Relaxed crystal structures

Ag5In3 (C2/c), relaxed in r2SCAN:
{"group": "C2/c", "cell": {"a": 11.278, "b": 10.539, "c": 5.743, "beta": 115.01}, "sites": [["Ag", "4e", 0, 0.0374, 0.25], ["Ag", "8f", 0.124, 0.2883, 0.4986], ["Ag", "8f", 0.2493, 0.046, 0.744], ["In", "4e", 0, 0.5395, 0.25], ["In", "8f", 0.1294, 0.1969, 0.0222]]}

Li6Ag5Cd (C2/m), relaxed in r2SCAN:
{"group": "C2/m", "cell": {"a": 14.005, "b": 6.179, "c": 4.561, "beta": 104.03}, "sites": [["Li", "4g", 0, 0.2397, 0], ["Li", "8j", 0.1698, 0.2444, 0.6675], ["Ag", "2c", 0, 0, 0.5], ["Ag", "4i", 0.1675, 0, 0.166], ["Ag", "4i", 0.3366, 0, 0.8421], ["Cd", "2d", 0, 0.5, 0.5]]}

Ca4Ag3In (R-3m), relaxed in r2SCAN:
{"group": "R-3m", "cell": {"a": 5.277, "c": 25.696}, "sites": [["Ca", "6c", 0, 0, 0.1226], ["Ca", "6c", 0, 0, 0.3732], ["Ag", "3a", 0, 0, 0], ["Ag", "6c", 0, 0, 0.2469], ["In", "3b", 0, 0, 0.5]]}

Ca4Ag3In (Pmm2), relaxed in r2SCAN:
{"group": "Pmm2", "cell": {"a": 4.013, "b": 4.776, "c": 11.515}, "sites": [["Ca", "1a", 0, 0, 0.14], ["Ca", "1b", 0, 0.5, 0.861], ["Ca", "1c", 0.5, 0, 0.6526], ["Ca", "1d", 0.5, 0.5, 0.355], ["In", "1a", 0, 0, 0.4292], ["Ag", "1b", 0, 0.5, 0.5748], ["Ag", "1c", 0.5, 0, 0.9303], ["Ag", "1d", 0.5, 0.5, 0.0716]]}

Ca4Ag3In (R-3m), relaxed in LDA:
{"group": "R-3m", "cell": {"a": 5.123, "c": 24.906}, "sites": [["Ca", "6c", 0, 0, 0.1218], ["Ca", "6c", 0, 0, 0.3725], ["Ag", "3a", 0, 0, 0], ["Ag", "6c", 0, 0, 0.2463], ["In", "3b", 0, 0, 0.5]]}

Ba3Ag11 (Immm), relaxed in r2SCAN:
{"group": "Immm", "cell": {"a": 4.758, "b": 10.176, "c": 14.056}, "sites": [["Ba", "2a", 0, 0, 0], ["Ba", "4i", 0, 0, 0.3068], ["Ag", "2d", 0.5, 0, 0.5], ["Ag", "4h", 0, 0.2093, 0.5], ["Ag", "8l", 0, 0.2791, 0.1205], ["Ag", "8l", 0, 0.3544, 0.3264]]}

Ag (Fm-3m), no spin, relaxed in r2SCAN:
{"group": "Fm-3m", "cell": {"a": 4.107}, "sites": [["Ag", "4a", 0, 0, 0]]}

Ca2Ag12Al5 (R-3m), relaxed in r2SCAN:
{"group": "R-3m", "cell": {"a": 9.382, "c": 13.965}, "sites": [["Ca", "6c", 0, 0, 0.3442], ["Ag", "18f", 0.2988, 0, 0], ["Ag", "18h", 0.1594, 0.8406, 0.1829], ["Al", "6c", 0, 0, 0.0953], ["Al", "9d", 0.5, 0, 0.5]]}

Pt2Ag (Pnma), relaxed in r2SCAN:
{"group": "Pnma", "cell": {"a": 7.865, "b": 2.768, "c": 8.716}, "sites": [["Pt", "4c", 0.1144, 0.25, 0.0906], ["Pt", "4c", 0.1318, 0.25, 0.7442], ["Ag", "4c", 0.1288, 0.25, 0.4214]]}

Pt2Ag (P-3m1), relaxed in r2SCAN:
{"group": "P-3m1", "cell": {"a": 2.77, "c": 7.12}, "sites": [["Ag", "1a", 0, 0, 0], ["Pt", "2d", "1/3", "2/3", 0.3342]]}
